Relaxed structures from a DFT study of interstitial H near the interface of amorphous Al2O3 on amorphous In3GaZn2O8

They can include metastable forms and reference structures, such as a clean host or a free molecule. Learned potentials proposed many of the starting structures, and made any amorphous part.

A periodic cell (Al52Ga10HIn30O158Zn20, charge +1), relaxed in HSE06:
271
Lattice="11 0 0 0 11 0 0 0 26.1985" pbc="T T T"
O 7.558 9.446 0.25
O 0.412 10.148 0.189
In 8.277 3.537 0.325
O 9.926 4.826 0.335
In 2.664 3.664 0.605
O 5.577 7.193 0.625
Zn 6.93 0.187 0.809
Zn 3.597 0.328 0.765
Ga 5.782 5.309 1.038
O 5.99 3.168 1.076
In 3.52 7.472 1.112
O 1.366 7.755 1.145
In 9.405 9.114 1.08
O 3.909 5.206 1.392
In 0.164 6.079 1.427
Zn 0.03 2.559 1.561
O 9.161 2.358 1.731
O 3.287 9.678 1.751
O 3.324 2.026 1.922
Zn 1.351 9.771 1.938
O 1.117 4.114 2.154
O 9.536 7.352 2.295
O 5.865 0.112 2.446
O 0.85 0.871 2.548
O 8.872 10.492 2.564
In 5.404 2.13 2.741
O 6.619 5.645 2.714
Zn 8.472 5.86 3.065
O 3.994 7.248 3.171
Zn 4.097 5.119 3.383
Ga 10.342 0.128 3.462
Ga 2.352 1.553 3.474
Zn 8.867 2.698 3.576
O 0.627 6.538 3.611
O 0.24 9.457 3.599
In 4.271 9.479 3.588
O 7.167 1.945 3.962
O 9.505 4.48 3.997
O 4.777 3.499 4.134
Ga 10.246 7.757 4.076
O 6.125 8.941 4.235
In 7.253 10.705 4.189
O 3.485 0.347 4.304
In 0.703 4.463 4.272
Zn 2.383 7.104 4.313
O 10.021 1.459 4.628
In 6.333 6.905 4.578
O 2.696 5.257 4.824
O 8.538 7.134 4.821
O 1.753 2.616 4.853
O 2.931 8.723 5.218
Zn 1.171 9.501 5.385
In 6.282 2.89 5.611
O 8.786 10.16 5.615
O 6.89 5.02 5.66
O 10.809 8.109 5.864
O 6.316 0.509 6
Zn 4.301 0.532 6.058
In 8.996 4.874 6.095
In 3.065 3.936 6.296
O 0.149 4.878 6.252
O 5.095 6.898 6.256
In 9.166 1.02 6.515
Zn 1.126 1.626 6.503
O 4.481 2.428 6.594
O 8.085 2.933 6.74
In 8.87 8.393 6.826
O 1.065 10.685 6.858
Zn 0.362 6.595 7.045
In 3.873 8.264 7.122
Zn 5.857 5.463 7.304
O 10.559 2.156 7.434
O 9.313 6.388 7.582
O 4.294 10.291 7.594
O 2.105 2.799 7.768
O 1.768 7.777 7.835
O 7.14 8.71 7.919
In 6.432 10.745 7.995
O 4.146 4.714 8.08
Ga 0.903 9.48 8.217
O 8.358 0.546 8.415
In 3.993 2.511 8.703
O 10.16 9.09 8.748
O 5.943 1.704 8.925
In 7.756 2.769 8.854
O 6.802 4.814 8.901
In 0.338 2.99 9.128
Zn 8.615 5.587 9.236
O 4.357 8.016 9.202
O 9.403 3.833 9.709
Zn 2.23 7.517 9.804
In 6.533 8.121 9.832
O 1.817 9.63 9.817
In 3.962 10.075 9.862
O 3.292 1.028 9.977
In 4.765 5.214 10.047
O 6.082 10.146 10.142
In 9.22 0.099 10.24
O 10.884 1.248 10.266
Ga 10.114 8.055 10.327
O 1.775 3.772 10.387
O 8.468 7.189 10.381
O 0.483 6.907 10.607
Zn 1.539 0.424 10.66
O 4.57 3.26 10.704
Zn 5.913 1.653 10.934
O 7.935 1.691 10.897
O 3.164 6.331 11.04
O 5.963 6.515 11.116
O 9.807 9.508 11.511
Ga 2.939 2.83 11.576
In 1.372 5.343 11.84
In 9.148 2.995 11.912
O 3.697 9.53 12.017
Zn 7.81 6.433 12.148
O 2.069 1.358 12.294
In 4.444 7.477 12.294
O 10.808 3.991 12.413
O 7.893 4.567 12.613
O 5.33 1.212 12.7
O 6.184 8.532 12.738
O 2.877 4.16 12.841
Zn 5.488 10.324 12.832
O 9.999 1.406 13.294
Ga 9.89 8.972 13.306
O 8.658 7.598 13.497
Ga 0.818 1.451 13.597
O 0.595 8.399 13.746
In 2.441 9.444 13.673
O 0.835 5.693 13.973
O 3.382 7.521 14.018
Al 10.925 4.231 14.137
Ga 5.883 2.04 14.218
O 5.652 3.881 14.267
Al 7.491 4.224 14.298
O 7.693 2.42 14.442
Zn 3.82 4.478 14.391
In 7.092 8.496 14.61
O 1.348 10.977 14.572
O 0.916 2.903 14.724
O 6.337 10.449 14.696
O 9.408 9.945 14.826
Al 0.718 7.091 14.947
O 9.413 4.506 15.006
In 9.12 1.087 15.211
O 7.254 5.697 15.378
O 3.024 9.367 15.741
O 5.237 1.567 15.939
O 4.027 5.76 15.934
O 10.174 7.255 15.856
Al 3.606 7.618 15.868
Al 8.953 5.956 15.957
O 5.595 7.671 15.968
O 1.888 6.852 16.214
Al 6.136 0.06 16.312
O 2.99 3.52 16.29
Al 9.742 8.965 16.302
Al 1.795 10.531 16.281
Al 5.745 5.848 16.418
Al 1.195 2.649 16.478
O 8.054 8.482 16.625
O 10.361 2.08 16.672
Al 2.359 5.182 16.729
O 7.816 0.414 16.799
O 2 1.152 16.91
Al 4.525 2.864 16.963
O 0.259 9.722 16.951
O 0.634 4.3 17.071
O 5.72 4.175 17.245
Al 9.766 3.574 17.434
O 5.477 9.844 17.411
O 8.88 5.154 17.536
Al 6.519 8.273 17.499
O 8.032 2.888 17.859
O 3.82 7.746 17.878
O 6.614 6.403 17.981
Al 7.255 4.46 18.123
O 2.567 10.267 18.225
Al 4.058 9.402 18.346
Al 7.909 1.23 18.36
O 4.179 2.021 18.453
O 2.522 5.303 18.484
Al 2.511 1.144 18.727
Al 0.814 9.627 18.686
O 1.42 2.591 18.883
Al 2.683 6.965 18.976
Al 1.076 4.38 19.113
O 6.459 0.614 19.18
O 10.179 3.506 19.229
O 1.309 8.009 19.175
O 6.801 8.547 19.251
O 10.15 9.105 19.322
O 9.326 0.902 19.379
O 0.006 5.766 19.459
O 0.774 0.22 19.586
Al 10.879 1.872 19.586
Al 7.196 6.825 19.703
O 7.481 4.753 19.886
Al 10.658 7.45 19.939
Al 5.044 1.545 19.955
Al 9.41 5.068 19.984
O 8.904 6.832 20.072
O 4.506 9.363 20.142
Al 6.366 9.998 20.288
Al 9.482 10.383 20.289
O 3.327 0.887 20.411
O 3.393 6.799 20.581
O 5.905 6.404 20.873
O 5.865 2.836 20.965
O 1.754 4.376 20.986
O 7.96 10.227 21.065
O 0.426 1.921 21.324
Al 6.093 4.648 21.307
Al 4.813 7.79 21.286
O 5.53 0.352 21.38
Al 0.957 0.208 21.468
Al 3.772 10.489 21.483
O 0.203 7.383 21.642
O 2.065 9.832 21.578
O 9.769 4.681 21.689
Al 2.923 5.519 21.685
O 10.409 10.442 21.767
O 6.169 8.794 21.959
Al 1.323 3.124 22.169
O 4.352 4.59 22.208
Al 6.459 1.639 22.261
Al 1.706 8.159 22.424
O 8.135 2.163 22.573
Al 0.137 5.729 22.559
O 3.631 8.272 22.598
Al 7.568 9.565 22.646
Al 8.708 3.882 22.834
O 7.151 4.795 22.825
O 1.927 6.306 22.922
O 2.76 2.439 23.011
O 3.954 10.918 23.306
O 0.586 4.067 23.402
O 1.012 0.439 23.471
Al 4.171 3.387 23.489
O 9.009 8.932 23.469
Al 10.476 10.056 23.466
O 7.016 0.052 23.566
O 5.596 2.346 23.676
Al 2.645 0.893 23.887
O 0.75 8.829 23.873
O 10.056 5.956 23.951
O 5.033 6.408 24.128
Al 8.502 1.48 24.226
Al 6.603 5.767 24.229
Al 4.145 7.868 24.213
Al 5.399 10.757 24.32
Al 9.311 7.433 24.426
O 9.223 3.295 24.459
O 9.828 0.364 24.592
O 7.594 7.149 24.786
O 5.375 9.068 24.798
Al 10.816 4.161 25.03
H 1.823 5.558 25.003
O 4.08 3.384 25.272
Al 0.516 0.757 25.363
O 2.819 8.025 25.354
O 2.346 0.79 25.579
O 7.446 1.755 25.645
Al 5.675 2.466 25.581
Al 1.03 8.493 25.634
O 6.744 4.749 25.667
O 1.389 5.091 25.736
O 5.175 0.692 25.821
O 0.43 2.508 25.838
O 10.267 7.874 25.834
Al 6.55 8.194 25.791

A periodic cell (Al52Ga10In30O158Zn20), relaxed in r2SCAN:
270
Lattice="11 0 0 0 11 0 0 0 26.1985" pbc="T T T"
O 0.39 10.16 0.198
O 7.552 9.45 0.266
In 8.231 3.517 0.382
O 9.751 4.886 0.424
In 2.537 3.716 0.53
O 5.558 7.154 0.607
Zn 6.929 0.213 0.794
Zn 3.584 0.357 0.767
Ga 5.737 5.26 1.024
O 5.993 3.168 1.123
In 3.494 7.449 1.098
In 9.43 9.139 1.081
O 1.365 7.814 1.18
O 3.87 5.193 1.402
In 0.22 6.038 1.409
Zn 0.003 2.533 1.597
O 9.139 2.258 1.735
O 3.303 9.692 1.734
O 3.306 2.054 1.903
Zn 1.363 9.777 1.944
O 1.079 4.014 2.279
O 9.537 7.379 2.308
O 5.867 0.097 2.437
O 0.858 0.836 2.558
O 8.868 10.496 2.584
O 6.64 5.61 2.672
In 5.34 2.113 2.772
Zn 8.505 5.832 2.905
O 4.02 7.238 3.179
Zn 4.022 5.101 3.366
Ga 10.343 0.125 3.483
Ga 2.342 1.581 3.455
Zn 8.848 2.717 3.556
O 0.633 6.534 3.618
O 0.237 9.449 3.612
In 4.307 9.497 3.555
O 7.148 1.959 3.95
O 9.469 4.497 3.969
Ga 10.24 7.742 4.076
O 4.718 3.514 4.184
O 6.154 8.921 4.227
In 7.266 10.7 4.157
O 3.546 0.399 4.263
In 0.672 4.447 4.31
Zn 2.379 7.131 4.297
In 6.309 6.863 4.51
O 10.032 1.499 4.616
O 2.668 5.29 4.84
O 1.773 2.594 4.89
O 8.539 7.099 4.868
O 2.953 8.748 5.204
Zn 1.173 9.492 5.366
In 6.294 2.877 5.625
O 6.842 5.008 5.647
O 8.821 10.159 5.581
O 10.822 8.102 5.877
Zn 4.29 0.512 6.043
O 6.323 0.49 5.983
In 8.949 4.972 6.045
In 3.131 3.905 6.229
O 0.096 4.857 6.287
O 5.118 6.915 6.256
In 9.163 1.035 6.483
Zn 1.165 1.599 6.511
O 4.503 2.385 6.617
O 8.12 2.957 6.731
In 8.845 8.395 6.8
O 1.145 10.664 6.851
Zn 0.372 6.582 7.046
In 3.88 8.271 7.117
Zn 5.859 5.484 7.305
O 10.604 2.019 7.503
O 9.322 6.428 7.609
O 4.276 10.312 7.607
O 2.114 2.828 7.744
O 1.771 7.767 7.847
O 7.14 8.722 7.955
In 6.419 10.754 7.991
O 4.166 4.718 8.077
Ga 0.916 9.476 8.211
O 8.35 0.548 8.377
In 3.989 2.538 8.712
In 7.775 2.768 8.844
O 10.163 9.151 8.783
O 5.943 1.709 8.912
O 6.823 4.824 8.895
In 0.375 3.014 9.111
Zn 8.635 5.596 9.234
O 4.354 8.031 9.227
O 9.435 3.85 9.692
Zn 2.279 7.501 9.8
O 1.805 9.65 9.831
In 6.556 8.154 9.894
In 3.945 10.106 9.872
O 3.253 1.074 10.014
In 4.82 5.198 10.052
In 9.261 0.057 10.165
O 6.072 10.196 10.168
Ga 10.156 8.046 10.331
O 10.848 1.329 10.37
O 1.845 3.733 10.385
O 8.502 7.193 10.392
O 0.527 6.891 10.589
Zn 1.489 0.428 10.674
O 4.631 3.245 10.721
Zn 5.956 1.628 10.922
O 7.952 1.656 10.865
O 3.201 6.31 11.049
O 6.01 6.499 11.144
O 9.852 9.506 11.512
Ga 2.998 2.744 11.574
In 1.43 5.306 11.834
In 9.221 2.936 11.854
O 3.716 9.531 12.008
Zn 7.87 6.378 12.13
O 2.089 1.289 12.326
In 4.477 7.475 12.3
O 10.845 3.987 12.397
O 7.925 4.515 12.565
O 5.299 1.226 12.684
O 6.231 8.571 12.678
O 2.899 4.081 12.848
Zn 5.504 10.343 12.804
O 10 1.388 13.296
Ga 9.909 8.959 13.296
O 8.687 7.561 13.48
Ga 0.818 1.431 13.607
O 0.615 8.381 13.725
In 2.449 9.469 13.657
O 0.891 5.667 13.987
O 3.39 7.526 14.01
Al 10.945 4.221 14.124
Ga 5.873 2.05 14.203
O 5.663 3.895 14.234
Al 7.516 4.212 14.26
Zn 3.827 4.485 14.38
O 7.686 2.408 14.453
In 7.117 8.496 14.58
O 1.307 10.954 14.594
O 0.916 2.884 14.727
O 6.336 10.45 14.675
O 9.398 9.917 14.818
Al 0.738 7.083 14.935
O 9.418 4.508 14.96
In 9.121 1.073 15.214
O 7.258 5.701 15.335
O 3.039 9.378 15.732
O 10.19 7.246 15.84
O 5.225 1.567 15.927
O 4.03 5.758 15.915
Al 8.958 5.953 15.924
Al 3.619 7.626 15.862
O 5.601 7.674 15.942
O 1.898 6.871 16.217
Al 6.128 0.058 16.295
O 2.985 3.519 16.293
Al 9.751 8.95 16.305
Al 1.799 10.522 16.294
Al 5.755 5.843 16.388
Al 1.2 2.645 16.486
O 8.063 8.464 16.619
O 10.366 2.07 16.684
Al 2.348 5.185 16.716
O 7.811 0.394 16.797
O 2.012 1.147 16.909
Al 4.519 2.86 16.963
O 0.259 9.715 16.961
O 0.623 4.308 17.051
O 5.724 4.169 17.221
Al 9.769 3.572 17.435
O 5.473 9.842 17.393
O 8.871 5.147 17.499
Al 6.519 8.272 17.485
O 8.029 2.876 17.849
O 3.827 7.748 17.865
O 6.608 6.401 17.962
Al 7.255 4.451 18.112
O 2.564 10.258 18.226
Al 4.063 9.404 18.349
Al 7.9 1.219 18.36
O 4.179 2.023 18.459
O 2.521 5.305 18.472
Al 2.506 1.142 18.739
Al 0.812 9.63 18.704
O 1.412 2.596 18.865
Al 2.69 6.968 18.967
Al 1.087 4.384 19.135
O 6.449 0.601 19.174
O 10.169 3.511 19.23
O 1.31 8.008 19.187
O 6.806 8.551 19.238
O 10.142 9.111 19.328
O 9.316 0.901 19.384
O 0.008 5.769 19.466
O 0.772 0.233 19.589
Al 10.869 1.876 19.588
Al 7.191 6.824 19.69
O 7.489 4.745 19.873
Al 5.041 1.54 19.969
Al 9.412 5.065 20.005
Al 10.646 7.453 19.95
O 8.896 6.83 20.061
O 4.505 9.359 20.137
Al 6.359 9.992 20.294
Al 9.466 10.383 20.302
O 3.322 0.88 20.417
O 3.413 6.793 20.561
O 5.907 6.395 20.857
O 5.881 2.825 20.963
O 1.765 4.355 20.972
O 7.947 10.231 21.079
O 0.404 1.943 21.327
Al 6.095 4.638 21.301
Al 4.814 7.777 21.293
O 5.521 0.344 21.385
Al 0.938 0.228 21.495
Al 3.758 10.469 21.501
O 2.036 9.837 21.561
O 9.786 4.691 21.706
Al 2.925 5.517 21.665
O 0.139 7.419 21.663
O 10.389 10.451 21.78
O 6.174 8.775 21.953
Al 1.298 3.143 22.195
O 4.352 4.585 22.19
Al 6.463 1.626 22.287
Al 1.681 8.177 22.413
O 8.142 2.178 22.592
Al 0.146 5.757 22.604
O 3.629 8.325 22.578
Al 7.547 9.57 22.665
O 7.159 4.811 22.808
O 1.924 6.352 22.845
Al 8.72 3.904 22.86
O 2.748 2.444 23.005
O 3.94 10.925 23.322
O 0.601 4.101 23.44
O 1.001 0.455 23.463
Al 4.147 3.405 23.495
O 8.981 8.927 23.498
Al 10.453 10.052 23.482
O 6.982 0.06 23.561
O 5.584 2.371 23.671
Al 2.632 0.908 23.897
O 0.742 8.842 23.877
O 10.035 5.947 23.985
O 5.022 6.438 24.053
Al 6.571 5.755 24.215
Al 4.129 7.892 24.201
Al 8.539 1.54 24.254
Al 5.382 10.772 24.348
O 9.23 3.325 24.488
Al 9.283 7.423 24.462
O 9.818 0.37 24.604
O 7.575 7.107 24.833
O 5.38 9.072 24.806
Al 10.823 4.278 25.097
O 4.047 3.396 25.275
Al 0.497 0.77 25.391
O 2.823 8.084 25.352
O 2.325 0.798 25.587
O 7.434 1.76 25.646
Al 5.668 2.535 25.579
O 6.617 4.641 25.591
Al 1.034 8.476 25.637
O 5.164 0.731 25.832
O 10.268 7.873 25.839
Al 6.542 8.191 25.815
O 0.397 2.513 25.874
O 1.236 5.138 25.933
